Relaxed point defects in AgMg2InS4 (Cm)

Each is one defect in a periodic cell, named by the atoms that it adds and removes. Nearby atoms may have rearranged, and its site needn't be the most stable one. Unless it was free, the lattice is the bulk crystal's, which may come from another functional.

In in place of one S atom (Ag6In7Mg12S23, charge -1), loosely relaxed in r2SCAN:
48
Lattice="4.1405 -6.099 6.2819 4.1405 6.099 6.2819 -10.6558 -6.099 6.2532" pbc="T T T"
Mg 0.656 -0.011 3.024
In -2.268 -2.178 3.172
S 0.037 -2.162 4.243
S -7.079 -4.082 4.344
In 2.724 -0.02 4.902
S -3.868 -2.114 4.966
Ag -3.177 -4.2 6.347
Mg -0.064 -1.992 6.72
Mg -0.063 1.989 6.723
Mg 0.083 -6.099 6.807
Mg -7.314 -4.131 6.856
S -8.659 -6.097 7.247
S -1.16 -0.002 7.499
S -0.977 -4.077 7.586
S 2.191 -2.022 7.865
S 2.189 2.023 7.863
S -5.116 -4.088 8.038
S 2.294 -6.102 8.135
In 2.278 0.002 9.338
In 1.888 -3.926 9.452
In -5.237 -2.103 9.519
In -5.421 -6.102 9.791
Mg -1.75 -8.123 9.909
Mg -1.746 -4.079 9.91
Mg -1.672 -0.003 9.862
Mg 5.773 -2.115 9.975
Mg 5.768 2.112 9.976
S 4.195 -3.95 10.527
S -2.938 -2.021 10.625
S 4.533 -0.004 10.592
S -2.9 -6.101 10.658
S 0.501 -0.008 10.996
S 0.283 -4 11.242
S -6.951 -9.824 11.254
S -6.952 -2.386 11.255
Ag 0.801 -6.107 12.52
Ag 0.964 -1.913 12.629
Ag -6.202 -7.515 12.691
Ag -6.201 -4.744 12.713
Mg -3.207 -6.097 13.124
Mg -3.177 -1.968 13.137
S -4.147 -8.183 13.941
S -4.158 -4.014 13.94
S 3.166 -2.024 13.869
S -0.976 -2.018 14.316
S -1.065 -6.101 14.437
In -1.093 -3.999 15.799
Ag -2.543 -6.108 18.392

In in place of one S atom (Ag6In7Mg12S23, charge -3), loosely relaxed in r2SCAN:
48
Lattice="4.1405 -6.099 6.2819 4.1405 6.099 6.2819 -10.6558 -6.099 6.2532" pbc="T T T"
Mg 0.664 0 3.133
In -2.31 -2.131 3.18
S 0.007 -2.167 4.288
S -7.088 -4.072 4.369
S -3.861 -2.072 5.026
In 2.738 0.005 5.018
Ag -3.204 -4.216 6.337
Mg 0.052 -6.093 6.84
Mg -7.37 -4.193 6.834
Mg -0.093 -2.005 6.761
Mg -0.093 2.019 6.763
S -8.777 -6.103 7.296
S -1.161 0.006 7.546
S -1.038 -4.08 7.638
S 2.169 -2.101 7.82
S -5.18 -4.396 7.916
S 2.15 2.121 7.858
S 2.251 -6.086 8.14
In 2.3 0.005 9.236
In 1.853 -3.934 9.433
In -5.317 -2.248 9.362
In -5.495 -6.13 9.766
Mg -1.684 0 9.936
Mg -1.767 -8.124 9.999
Mg -1.765 -4.063 9.995
Mg 5.789 -2.116 10.061
Mg 5.785 2.119 10.066
S 4.149 -3.925 10.566
S 4.561 0 10.649
S -2.938 -6.094 10.714
S -2.928 -2.02 10.662
S 0.55 0.005 10.956
S -6.965 -9.808 11.334
S 0.302 -4.011 11.271
S -6.983 -2.434 11.338
Ag 0.935 -1.872 12.612
Ag -6.146 -7.501 12.733
Ag 0.731 -6.079 12.663
Ag -6.194 -4.707 12.805
Mg -3.229 -1.915 13.115
Mg -3.192 -6.089 13.201
S 3.098 -2.005 13.923
S -4.13 -8.21 14.009
S -4.148 -3.982 14.015
S -1.033 -1.79 14.216
S -1.086 -6.075 14.495
In -1.173 -3.875 15.675
Ag -2.638 -6.128 18.361

In in place of one S atom (Ag6In7Mg12S23, charge +2, atomic moments summing to 0.6 μB), relaxed in r2SCAN:
48
Lattice="4.1405 -6.099 6.2819 4.1405 6.099 6.2819 -10.6558 -6.099 6.2532" pbc="T T T"
Mg 0.488 -0.002 2.978
In -2.158 -2.12 3.291
S -7.124 -4.064 4.349
S 0.202 -2.052 4.309
S -3.846 -2.054 4.97
In 3.356 0.027 5.414
Ag -3.166 -4.08 6.348
Ag -3.246 0.003 6.312
Ag 4.134 -2.463 6.549
Ag 4.161 2.506 6.56
Mg 0.027 -6.103 6.829
Mg -7.409 -4.05 6.822
Mg -0.105 -2.013 6.807
Mg -0.108 2.009 6.81
S -8.493 -6.096 7.546
S -1.009 -4.087 7.595
S -1.122 -0.003 7.589
S -5.208 -4.063 7.995
S 2.112 -2.008 8.039
S 2.115 2.004 8.03
S 2.295 -6.102 8.14
In -5.22 -6.098 9.481
In -5.196 -2.044 9.459
In 1.973 -3.989 9.576
In 2.108 -0.001 9.573
Mg -1.729 -8.137 9.9
Mg -1.735 -4.056 9.901
Mg 5.596 -2.035 9.858
Mg -1.71 0.001 9.927
Mg 5.617 2.028 9.875
S -2.952 -6.097 10.609
S 4.334 -4.054 10.593
S -2.991 -2.032 10.63
S 4.405 -0.001 10.625
S -7.075 -2.079 11.04
S -7.059 -10.146 11.066
S 0.359 0.001 11.209
S 0.286 -4.042 11.257
Ag -6.449 -0.031 12.369
Ag 0.961 -2.013 12.635
Mg -3.216 -6.095 13.063
Mg -3.266 -2.041 13.107
S -4.368 -8.093 13.793
S -4.358 -4.096 13.808
S 3.126 -2.017 13.873
S -1.083 -6.097 14.313
S -1.068 -2.037 14.287
In -1.054 -4.056 15.753

In in place of one Ag atom (Ag5In7Mg12S24, charge +2), relaxed in r2SCAN:
48
Lattice="4.1405 -6.099 6.2819 4.1405 6.099 6.2819 -10.6558 -6.099 6.2532" pbc="T T T"
In -2 -2.124 3.246
Mg 1.493 0 3.644
S -7.122 -4.071 4.331
S 0.272 -2.037 4.333
S 0.271 2.038 4.334
S -3.769 -2.009 4.856
Ag -3.268 -4.051 6.277
Ag 4.155 -1.927 6.343
Ag -3.223 -0.005 6.303
Ag 4.153 1.943 6.326
Mg -0.172 -6.097 6.794
Mg -7.429 -4.025 6.792
Mg -0.061 -2.032 6.832
Mg -0.06 2.034 6.834
S -8.669 -6.098 7.443
S -1.125 -4.051 7.555
S -1.088 0.001 7.558
S 2.129 -6.098 8
S -5.264 -4.078 8.014
S 2.17 -2.018 7.996
S 2.172 2.019 7.993
In -5.184 -2.03 9.428
In -5.181 -6.098 9.516
In 2.139 -3.974 9.53
In 2.099 0.002 9.488
Mg -1.701 -8.13 9.883
Mg -1.704 -4.065 9.884
Mg 5.611 -2.014 9.896
Mg -1.685 0 9.881
Mg 5.616 2.017 9.896
S -2.959 -6.098 10.63
S -2.984 -2.025 10.614
S 4.389 0.002 10.624
S -7.005 -10.162 11.146
S -7.045 -6.099 11.055
S 0.369 -4.098 11.138
S -7.008 -2.027 11.146
S 0.368 -0.003 11.163
In 8.101 0.005 12.55
Ag 0.875 -2.056 12.555
Mg -3.312 -6.097 13.099
Mg -3.29 -2.073 13.075
S -4.356 -8.134 13.849
S -4.362 -4.063 13.846
S 3.016 -2.044 13.835
S -1.097 -6.096 14.275
S -1.122 -2.017 14.294
In -1.04 -4.062 15.709

In in place of one Ag atom (Ag5In7Mg12S24, charge +1, atomic moments summing to 0.6 μB), loosely relaxed in r2SCAN:
48
Lattice="4.1405 -6.099 6.2819 4.1405 6.099 6.2819 -10.6558 -6.099 6.2532" pbc="T T T"
In -2.04 -2.101 3.267
Mg 1.491 0 3.639
S -7.123 -4.077 4.325
S 0.262 -2.042 4.341
S 0.262 2.043 4.341
S -3.8 -2.032 4.906
In 3.911 -6.09 6.277
Ag -3.243 -4.073 6.285
Ag 4.147 -1.957 6.324
Ag -3.218 -0.006 6.306
Ag 4.148 1.967 6.315
Mg -0.145 -6.096 6.815
Mg -7.434 -4.046 6.789
Mg -0.046 -2.032 6.835
Mg -0.045 2.036 6.836
S -8.664 -6.097 7.452
S -1.114 -4.049 7.576
S -1.082 0.002 7.567
S -5.252 -4.129 7.961
S 2.178 -2.035 8.003
S 2.18 2.036 8.001
S 2.096 -6.098 8.082
In -5.193 -2.06 9.376
In -5.215 -6.099 9.49
In 2.101 -3.998 9.55
In 2.12 0.002 9.46
Mg -1.712 -8.133 9.906
Mg -1.71 -4.063 9.908
Mg 5.645 -2.024 9.905
Mg -1.683 0.001 9.897
Mg 5.645 2.028 9.902
S -2.983 -6.097 10.628
S -2.984 -2.02 10.607
S 4.407 0.002 10.63
S -6.976 -10.151 11.103
S -7.05 -6.098 11.066
S -6.976 -2.036 11.108
S 0.398 -0.002 11.14
S 0.343 -4.075 11.189
Ag 0.898 -2.032 12.565
Mg -3.311 -6.098 13.104
Mg -3.296 -2.05 13.071
S -4.364 -8.141 13.838
S -4.366 -4.055 13.835
S 3.027 -2.046 13.856
S -1.113 -1.967 14.238
S -1.098 -6.098 14.254
In -1.049 -4.034 15.656

In in place of one Mg atom (Ag12In13Mg23S48, charge +1), relaxed in r2SCAN:
96
Lattice="3.2577 12.1981 -6.2676 -3.2577 12.1981 6.2676 14.7964 0 0.0287" pbc="T T T"
Mg 13.849 12.198 -5.72
S 5.346 12.199 -5.058
S 12.803 10.162 -4.985
S 12.803 14.234 -4.985
S 8.662 10.16 -4.513
S 16.065 12.198 -4.514
S 8.662 14.236 -4.512
In 15.959 10.162 -3.065
In 8.709 12.198 -3.067
In 15.959 14.234 -3.065
In 16.019 6.092 -3.016
In 8.642 8.118 -3.024
In 8.642 16.279 -3.025
In 16.019 18.305 -3.016
Mg 12.174 6.095 -2.663
Mg 4.793 8.09 -2.677
Mg 12.185 10.149 -2.653
In 4.817 12.198 -2.658
Mg 12.185 14.248 -2.653
Mg 4.793 16.307 -2.677
Mg 12.174 18.301 -2.663
S 10.906 4.068 -1.932
S 3.504 6.096 -1.938
S 10.911 8.129 -1.927
S 3.5 10.162 -1.946
S 10.932 12.198 -1.918
S 3.501 14.235 -1.946
S 10.911 16.267 -1.927
S 3.504 18.302 -1.938
S 10.906 20.329 -1.932
S 6.845 4.072 -1.401
S 14.239 6.105 -1.386
S 6.848 8.139 -1.405
S 14.249 10.166 -1.372
S 6.915 12.198 -1.37
S 14.25 14.23 -1.372
S 6.848 16.258 -1.405
S 14.239 18.291 -1.386
S 6.845 20.324 -1.401
Ag 7.388 2.043 0.016
Ag 14.776 4.078 0.03
Ag 7.38 6.102 0.022
Ag 14.781 8.126 0.036
Ag 14.781 12.198 0.041
Ag 14.781 16.27 0.036
Ag 7.38 18.295 0.022
Ag 14.776 20.318 0.029
Ag 7.388 22.353 0.016
Ag 7.386 10.12 0.059
Ag 7.386 14.277 0.058
Mg 3.228 2.07 0.534
Mg 3.228 22.327 0.534
Mg 10.603 4.073 0.554
Mg 3.213 6.098 0.551
Mg 10.61 8.13 0.563
Mg 3.216 10.165 0.594
Mg 10.629 12.198 0.579
Mg 3.217 14.232 0.594
Mg 10.611 16.267 0.563
Mg 3.212 18.299 0.551
Mg 10.603 20.324 0.554
S 2.133 4.066 1.262
S 9.537 6.102 1.273
S 2.142 8.131 1.257
S 9.547 10.171 1.273
S 2.143 12.199 1.261
S 9.547 14.226 1.273
S 2.142 16.265 1.258
S 9.537 18.295 1.273
S 2.133 20.331 1.262
S 12.811 4.071 1.764
S 5.41 6.097 1.754
S 12.811 8.131 1.765
S 5.413 10.167 1.767
S 12.82 12.198 1.771
S 5.413 14.23 1.767
S 12.812 16.265 1.765
S 5.409 18.3 1.754
S 12.811 20.325 1.764
In 5.375 8.125 3.241
In 12.772 10.161 3.242
In 5.379 12.198 3.248
In 12.772 14.236 3.242
In 5.374 16.271 3.241
Mg 1.521 8.133 3.594
Mg 8.911 10.161 3.605
Mg 1.527 12.198 3.597
Mg 8.911 14.236 3.605
Mg 1.521 16.264 3.595
S 0.252 10.17 4.331
S 7.656 12.198 4.336
S 0.253 14.226 4.33
S 10.987 10.143 4.871
S 3.592 12.198 4.875
S 10.987 14.254 4.871
Ag 11.446 12.198 6.241

Mg in place of one In atom (Ag12In11Mg25S48, charge -1), relaxed in r2SCAN:
96
Lattice="3.2577 12.1981 -6.2676 -3.2577 12.1981 6.2676 14.7964 0 0.0287" pbc="T T T"
Mg 13.857 12.196 -5.691
S 12.803 10.159 -4.977
S 5.375 12.197 -5.03
S 12.803 14.233 -4.976
S 8.67 10.181 -4.483
S 16.061 12.197 -4.491
S 8.67 14.211 -4.482
In 16.048 6.098 -3.009
In 8.642 8.177 -3.046
In 16.05 10.164 -3.009
Mg 8.691 12.196 -3.021
In 16.049 14.229 -3.009
In 8.643 16.216 -3.046
In 16.048 18.296 -3.01
Mg 4.811 8.137 -2.654
Mg 4.846 12.197 -2.662
Mg 4.811 16.258 -2.655
Mg 12.185 6.104 -2.644
Mg 12.165 10.205 -2.634
Mg 12.165 14.186 -2.633
Mg 12.185 18.288 -2.645
S 10.923 4.063 -1.916
S 3.529 6.099 -1.931
S 10.927 8.133 -1.919
S 3.526 10.166 -1.938
S 10.919 12.196 -1.917
S 3.526 14.228 -1.939
S 10.927 16.259 -1.92
S 3.528 18.295 -1.931
S 10.923 20.329 -1.915
S 6.888 12.194 -1.463
S 6.867 4.051 -1.394
S 14.264 6.098 -1.377
S 6.874 8.111 -1.386
S 14.266 10.161 -1.382
S 14.266 14.232 -1.382
S 6.874 16.283 -1.387
S 14.264 18.296 -1.377
S 6.866 20.341 -1.394
Ag 14.763 0 0.028
Ag -0.005 4.059 0.015
Ag 7.39 6.083 0.035
Ag -0.002 8.138 0.015
Ag 7.406 10.222 -0.034
Ag -0.007 12.196 0.014
Ag 7.407 14.169 -0.043
Ag -0.001 16.257 0.015
Ag 7.39 18.31 0.036
Ag -0.005 20.335 0.016
Ag 7.354 2.025 0.072
Ag 7.354 22.369 0.071
Mg 10.613 12.197 0.523
Mg 3.258 2.023 0.597
Mg 10.613 4.062 0.575
Mg 3.23 6.096 0.566
Mg 10.617 8.138 0.564
Mg 3.241 10.169 0.554
Mg 3.242 14.225 0.553
Mg 10.617 16.255 0.563
Mg 3.23 18.299 0.566
Mg 10.613 20.33 0.576
Mg 3.258 22.371 0.597
S 2.148 4.066 1.27
S 9.555 6.101 1.29
S 2.159 8.137 1.271
S 9.547 10.164 1.281
S 2.156 12.197 1.274
S 9.546 14.229 1.279
S 2.159 16.258 1.271
S 9.555 18.292 1.29
S 2.148 20.328 1.271
S 12.818 4.068 1.777
S 5.421 6.093 1.77
S 12.821 8.132 1.782
S 5.441 10.158 1.757
S 12.815 12.197 1.782
S 5.442 14.234 1.756
S 12.822 16.262 1.781
S 5.42 18.3 1.77
S 12.818 20.326 1.777
In 5.385 8.126 3.237
In 5.385 12.197 3.228
In 5.385 16.267 3.236
In 12.789 10.169 3.264
In 12.79 14.225 3.263
Mg 1.54 8.136 3.61
Mg 8.925 10.165 3.607
Mg 1.54 12.197 3.615
Mg 8.924 14.227 3.605
Mg 1.541 16.258 3.609
S 0.266 10.164 4.343
S 0.266 14.23 4.343
S 7.66 12.196 4.352
S 10.992 10.157 4.881
S 3.614 12.197 4.873
S 10.991 14.237 4.879
